Relaxed crystal structures

SnGe2O6 (P42/mnm), relaxed in HSE06:
{"group": "P4_2/mnm", "cell": {"a": 4.531, "c": 8.901}, "sites": [["Sn", "2a", 0, 0, 0], ["Ge", "4e", 0, 0, 0.3331], ["O", "4f", 0.3183, 0.3183, 0], ["O", "8j", 0.2995, 0.2995, 0.3231]]}

Ba2HfSnO6 (Fm-3m), relaxed in HSE06:
{"group": "Fm-3m", "cell": {"a": 8.292}, "sites": [["Ba", "8c", 0.25, 0.25, 0.25], ["Sn", "4a", 0, 0, 0], ["Hf", "4b", 0.5, 0.5, 0.5], ["O", "24e", 0.2492, 0, 0]]}

KBaSnTaO6 (F-43m), relaxed in HSE06:
{"group": "F-43m", "cell": {"a": 8.113}, "sites": [["K", "4c", 0.25, 0.25, 0.25], ["Ba", "4d", 0.75, 0.75, 0.75], ["Sn", "4a", 0, 0, 0], ["Ta", "4b", 0.5, 0.5, 0.5], ["O", "24f", 0.255, 0, 0]]}

BaLaAlSnO6 (F-43m), relaxed in HSE06:
{"group": "F-43m", "cell": {"a": 7.906}, "sites": [["La", "4c", 0.25, 0.25, 0.25], ["Ba", "4d", 0.75, 0.75, 0.75], ["Sn", "4a", 0, 0, 0], ["Al", "4b", 0.5, 0.5, 0.5], ["O", "24f", 0.2579, 0, 0]]}

Pb2HfSnO6 (R3), relaxed in HSE06:
{"group": "R3", "cell": {"a": 5.804, "c": 14.363}, "sites": [["Pb", "3a", 0, 0, 0.285], ["Pb", "3a", 0, 0, 0.7828], ["Sn", "3a", 0, 0, 0.01], ["Hf", "3a", 0, 0, 0.5119], ["O", "9b", 0.1402, 0.3469, 0.0814], ["O", "9b", 0.6515, 0.8558, 0.583]]}

Sr2SnGeO6 (I4/m), relaxed in r2SCAN:
{"group": "I4/m", "cell": {"a": 5.524, "c": 7.93}, "sites": [["Sr", "4d", 0, 0.5, 0.25], ["Sn", "2a", 0, 0, 0], ["Ge", "2b", 0, 0, 0.5], ["O", "4e", 0, 0, 0.2589], ["O", "8h", 0.2938, 0.2254, 0]]}

TlBaSnTaO6 (F-43m), relaxed in HSE06:
{"group": "F-43m", "cell": {"a": 8.165}, "sites": [["Tl", "4c", 0.25, 0.25, 0.25], ["Ba", "4d", 0.75, 0.75, 0.75], ["Sn", "4a", 0, 0, 0], ["Ta", "4b", 0.5, 0.5, 0.5], ["O", "24f", 0.2554, 0, 0]]}

SnGeSiO6 (P42nm), relaxed in HSE06:
{"group": "P4_2nm", "cell": {"a": 4.456, "c": 8.696}, "sites": [["Sn", "2a", 0, 0, 0], ["Ge", "2a", 0, 0, 0.3327], ["Si", "2a", 0, 0, 0.6668], ["O", "4c", 0.322, 0.322, 0.0069], ["O", "4c", 0.3039, 0.3039, 0.3159], ["O", "4c", 0.2903, 0.2903, 0.6765]]}
